Relaxed point defects in AcVO4 (I41/amd)

Each is one defect in a periodic cell, named by the atoms that it adds and removes. Nearby atoms may have rearranged, and its site needn't be the most stable one. Unless it was free, the lattice is the bulk crystal's, which may come from another functional.

One O vacancy (Ac10O39V10), relaxed in r2SCAN:
59
Lattice="-7.6441 0 6.7115 0 7.6441 -6.7115 3.822 3.822 -23.4903" pbc="T T T"
O 2.495 9.568 -27.09
O 0 10.915 -25.435
V 0.004 9.587 -24.354
O -1.323 9.588 -23.27
O 1.335 9.581 -23.267
O -0.031 7.099 -21.601
Ac -0.006 9.588 -20.998
O -2.499 9.569 -20.378
O 2.455 5.791 -19.886
Ac 0.002 5.772 -19.326
V -3.825 9.565 -19.293
O -0.005 8.263 -18.729
O -3.825 8.244 -18.185
Ac -3.825 5.713 -17.697
V -0.013 9.586 -17.644
O -1.342 5.802 -17.056
O 1.318 5.75 -17.047
O -1.343 9.579 -16.556
V -0.012 5.767 -15.971
Ac -3.826 9.617 -15.955
O -3.827 4.452 -15.51
O -0.023 4.435 -14.888
O 0.02 7.094 -14.889
V -3.826 5.576 -14.196
O -5.151 9.58 -13.706
O -2.464 5.788 -13.174
Ac -0.007 5.763 -12.618
O -0.013 3.267 -12.016
O -0.006 8.256 -12.037
O -3.826 3.245 -11.487
O -3.832 8.268 -11.51
Ac -3.826 5.772 -10.932
O -1.326 5.742 -10.334
O 1.317 1.948 -9.853
V 0.006 5.743 -9.262
O -3.818 4.423 -8.663
O -3.81 7.088 -8.652
O 0.008 4.429 -8.162
O 0.006 7.082 -8.193
Ac -0.001 1.939 -7.583
V -3.813 5.757 -7.575
O -2.505 1.929 -6.993
O -5.14 5.76 -6.497
O -2.488 5.756 -6.489
V -3.828 1.935 -5.899
Ac 0.004 5.779 -5.895
O -0.007 3.27 -5.318
O -3.826 3.271 -4.828
V -0.009 1.938 -4.244
Ac -3.822 5.77 -4.221
O -6.311 5.745 -3.636
O -1.336 1.932 -3.156
Ac -3.83 1.949 -2.544
O -3.825 4.442 -1.951
O -5.147 1.93 -0.28
O -2.491 1.985 -0.278
V -3.82 1.95 0.807
O -3.806 0.618 1.887
O -6.327 1.929 3.552
